Relaxed crystal structures

BiCuW2O8 (P-1), relaxed in PBE:
{"group": "P-1", "cell": {"a": 5.094, "b": 6.077, "c": 6.291, "alpha": 109.32, "beta": 92.35, "gamma": 112.26}, "sites": [["Bi", "1a", 0, 0, 0], ["Cu", "1f", 0.5, 0, 0.5], ["W", "2i", 0.2459, 0.4781, 0.664], ["O", "2i", 0.0164, 0.2592, 0.7786], ["O", "2i", 0.0291, 0.6888, 0.6611], ["O", "2i", 0.4617, 0.2974, 0.5257], ["O", "2i", 0.4993, 0.7295, 0.9148]]}

Ba2YBiO6 (C2/m), relaxed in PBE:
{"group": "I2/m", "cell": {"a": 6.152, "b": 6.119, "c": 8.634, "beta": 90.17}, "sites": [["Ba", "4i", 0.5045, 0, 0.2493], ["Y", "2a", 0, 0, 0], ["Bi", "2c", 0, 0, 0.5], ["O", "4i", 0.0609, 0, 0.2569], ["O", "8j", 0.2574, 0.2553, -0.0327]]}

Ba2BiScO6 (C2/m), relaxed in PBE:
{"group": "I2/m", "cell": {"a": 5.99, "b": 5.977, "c": 8.446, "beta": 90}, "sites": [["Ba", "4i", 0.5006, 0, 0.25], ["Sc", "2a", 0, 0, 0], ["Bi", "2c", 0, 0, 0.5], ["O", "4i", 0.0308, 0, 0.2493], ["O", "8j", 0.2494, 0.2492, -0.0158]]}

Ba2TmBiO6 (C2/m), relaxed in PBE:
{"group": "I2/m", "cell": {"a": 6.113, "b": 6.084, "c": 8.586, "beta": 90.09}, "sites": [["Ba", "4i", 0.5033, 0, 0.2496], ["Tm", "2a", 0, 0, 0], ["Bi", "2c", 0, 0, 0.5], ["O", "4i", 0.0542, 0, 0.2549], ["O", "8j", 0.2552, 0.2538, -0.0288]]}
